CaMoF6 (I4/m)

This crystal was built from SrMoF6 (I4/m; itself a constructed crystal) by replacing Sr by Ca.

How was it computed?
The geometry is from r2SCAN (our DFT code, 500 eV cutoff) under symmetry constraints. Single-point runs followed with the hybrid HSE06 (VASP). Values from PBEsol (our DFT code) follow a separate relaxation.

Computing times, on virtual CPUs of a shared AMD EPYC server
Method | k-points | One run
r2SCAN (our DFT code) | 8×8×8 | 2 min on 1 CPU
r2SCAN (VASP) | 8×8×8 | not given
PBEsol (our DFT code) | 8×8×8 | 62 s on 1 CPU
r2SCAN+rVV10 (our DFT code) | 8×8×8 | 71 s on 1 CPU
HSE06 (VASP) | 6×6×6 | not given
One run is the wall time to compute the 8-atom cell from scratch, at fixed geometry with those k-points, plus any analysis of its bands, orbitals and charges, which differs between methods. HSE06 (VASP) takes its exact exchange from every second k-point along each axis.

Bulk CaMoF6 was computed with parallel spins. At its relaxed geometry under PBEsol, the lower of two antiparallel starts ends within 15 meV per magnetic atom, so the true order is left open.

Where are the atoms?
The crystal is tetragonal (I4/m). Its primitive cell in POSCAR format:
CaMoF6
1.0
-2.9721 2.9721 4.2096
2.9721 -2.9721 4.2096
2.9721 2.9721 -4.2096
F Ca Mo
6 1 1
Direct
0.2626 0.2626 0
0.7374 0.7374 0
0.2784 0.261 0.5393
0.7216 0.739 0.4607
0.261 0.7216 0.9826
0.739 0.2784 0.0174
0 0 0
0.5 0.5 0

What does the calculation predict?
Property | r2SCAN | HSE06 | PBEsol
Band gap (eV) | 0.51 | 2.17 | 0.00
Formation energy (eV/atom) | −3.280 | n/a | −2.998
Spin moment per atom (μB) | 0.25 | 0.25 | 0.25
Volume per atom (Å³) | 18.59 | n/a | 18.37

In r2SCAN the valence edge is mainly Mo d and F p; the conduction edge is mainly Mo d. The hybrid HSE06 in our DFT code has no result, as its electronic state failed the program's own checks. The hybrid HISS in our DFT code has no result, as its electronic state failed the program's own checks.

What is known of its stability?
At 0 K, PBEsol finds no imaginary vibration at the zone centre. The machine-learned potential PET-OMat-S relaxes the crystal into a higher symmetry, or very nearly so.